Relaxed point defects in Sn3O4F4 (P-4m2)

Each is one defect in a periodic cell, named by the atoms that it adds and removes. Nearby atoms may have rearranged, and its site needn't be the most stable one. Unless it was free, the lattice is the bulk crystal's, which may come from another functional.

One interstitial Li atom (F64LiO64Sn48, charge +1), relaxed in r2SCAN+rVV10:
177
Lattice="8.0421 8.0421 -8.7059 8.0421 -8.0421 -8.7059 -8.0421 8.0421 -8.7059" pbc="T T T"
F 6.034 6.051 -23.707
F 6.006 10.058 -23.699
Sn 8.04 6.031 -23.603
F 6.069 8.062 -21.844
F 4.03 6.051 -21.662
F 8.055 6.08 -21.686
F 4.024 10.053 -21.672
Sn 6.042 4.016 -19.95
Sn 10.051 3.998 -19.938
Sn 6.029 8.036 -19.926
F 6.045 6.03 -19.823
F 10.047 6.003 -19.836
O 4.024 4.034 -19.529
O 8.046 4.018 -19.498
O 12.056 4.02 -19.498
O 4.022 8.052 -19.497
O 4.022 12.047 -19.497
O 2.009 4.033 -17.897
O 6.029 4.027 -17.878
O 10.051 4.023 -17.864
O 2.01 8.045 -17.875
O 6.018 8.05 -17.858
O 2.009 12.06 -17.875
Sn 4.017 4.052 -17.457
Sn 8.039 4.023 -17.412
Sn 8.011 8.045 -17.365
Sn 0.01 8.055 -17.412
Sn 4.009 8.054 -17.411
Sn 0.01 12.054 -17.412
Sn 4.01 12.054 -17.412
O 0.002 2.013 -17.054
O 4.017 2.013 -17.049
O 8.039 2.011 -16.96
O 12.064 2.011 -16.96
O 0.008 6.047 -16.966
O 4.012 6.045 -16.965
O 0.009 14.063 -16.966
O 8.035 6.033 -16.945
O 0.003 10.054 -16.949
O 4.018 10.054 -16.949
O -0.002 0.009 -15.371
O 4.022 0.009 -15.369
O -0.001 4.018 -15.372
O 4.022 4.018 -15.369
O 8.041 0.007 -15.325
O 12.065 0.007 -15.326
O 8.041 4.017 -15.325
O 12.064 4.017 -15.325
O 0.014 8.043 -15.326
O 4.009 8.043 -15.326
O 8.027 8.039 -15.294
O 0.014 12.067 -15.326
O 4.008 12.067 -15.326
F 6.03 -1.992 -15
F 10.053 -2 -14.996
F 2.01 -1.928 -14.966
Sn -0.06 2.014 -15.027
F 2.01 2.012 -14.952
Sn 4.08 2.014 -15.021
F 6.056 2.015 -14.993
F 10.052 2.013 -15.009
F -2.007 6.019 -15.001
F 2.011 5.96 -14.97
F 6.03 6.019 -15
F 10.054 6.027 -14.995
F -2.006 10.056 -14.99
F 2.012 10.056 -14.998
Sn 4.024 -2.011 -14.896
Sn 8.044 -1.998 -14.874
Sn 12.063 -1.997 -14.873
Sn 8.061 2.011 -14.885
Sn 12.045 2.012 -14.885
Sn -0.002 6.037 -14.897
Sn 4.025 6.036 -14.896
Sn 8.045 6.021 -14.873
Sn 0.004 10.055 -14.879
Sn 4.02 10.055 -14.88
F 10.048 0.01 -13.157
F 10.048 4.014 -13.156
F -1.996 8.032 -13.161
F 2.004 8.034 -13.151
F 6.007 8.032 -13.162
F -1.997 12.075 -13.161
F 2.004 12.07 -13.151
F 5.978 0.019 -13.138
F 0.104 2.013 -13.09
Li 1.999 1.996 -13.059
F 3.911 2.011 -13.085
F -1.977 4.003 -13.139
F 5.978 4.003 -13.139
F 3.998 -1.967 -12.979
F 8.028 -1.989 -12.956
F 2.005 0.11 -13.027
F 8.031 2.012 -12.967
F 2.007 3.916 -13.032
F -4.013 6.014 -12.955
F 0.015 5.985 -12.98
F 3.998 5.992 -12.978
F 8.028 6.012 -12.956
F 0.006 10.054 -12.961
F 4.01 10.054 -12.961
F -4.017 10.054 -12.941
Sn 10.052 -4.024 -11.261
Sn 6.018 -4.025 -11.245
Sn 6.034 -0.006 -11.221
Sn 10.053 0 -11.238
F 2.01 2.007 -11.165
Sn -2.014 4.021 -11.221
Sn 6.033 4.021 -11.222
Sn 10.052 4.016 -11.238
Sn -2 8.04 -11.244
Sn 6.018 8.04 -11.245
Sn 2.009 8.056 -11.232
F 6.014 -2.011 -11.118
F 10.051 -2.01 -11.128
Sn 2.011 -0.064 -11.091
F -1.937 2.007 -11.149
F 5.953 2.008 -11.148
F 10.05 2.008 -11.12
Sn 2.011 4.076 -11.097
F -1.997 6.026 -11.117
F 6.014 6.027 -11.118
F 10.05 6.026 -11.127
F 2.006 6.053 -11.119
F -2.006 10.049 -11.122
F 2.008 10.049 -11.108
F 6.022 10.05 -11.123
O 8.036 -4.007 -10.825
O 8.04 0.01 -10.792
O 8.039 4.005 -10.792
O -4.018 8.023 -10.822
O 0.004 8.038 -10.792
O 4.014 8.037 -10.792
O 8.036 8.023 -10.824
O 0.005 -0.004 -10.746
O 4.014 -0.006 -10.746
O 0.005 4.018 -10.749
O 4.015 4.02 -10.748
O 6.031 -4.014 -9.173
O 6.044 0.008 -9.152
O -2.023 4.012 -9.152
O 6.043 4.012 -9.152
O -6.033 8.031 -9.19
O -2.013 8.035 -9.171
O 2.009 8.04 -9.157
O 6.031 8.035 -9.173
O 2.01 0.002 -9.064
O 2.01 4.016 -9.068
Sn 8.043 -3.988 -8.753
Sn -4.025 8.015 -8.75
Sn 8.043 8.014 -8.753
Sn 4.021 -4.019 -8.706
Sn 4.051 0.003 -8.659
Sn -0.03 4.019 -8.661
Sn 4.049 4.019 -8.661
Sn -0.002 8.042 -8.706
Sn 4.021 8.042 -8.706
O -4.031 6.021 -8.259
O 4.028 -2.009 -8.239
O -0.011 2.011 -8.221
O 4.033 2.011 -8.221
O -0.006 6.031 -8.24
O 4.027 6.031 -8.24
O 4.039 -0.004 -6.587
O -0.015 4.027 -6.589
O 4.038 4.027 -6.589
F -2.012 2.014 -6.284
F 2.012 2.013 -6.281
Sn 4.021 -2.022 -6.167
Sn 0.001 2.012 -6.151
Sn 4.023 2.012 -6.151
F 2.005 -0.006 -4.47
F -2.035 4.033 -4.457
F 2.005 4.029 -4.471
F -0.009 2.012 -4.235
Sn 2.01 -0.003 -2.555
F 2.008 2.008 -2.424
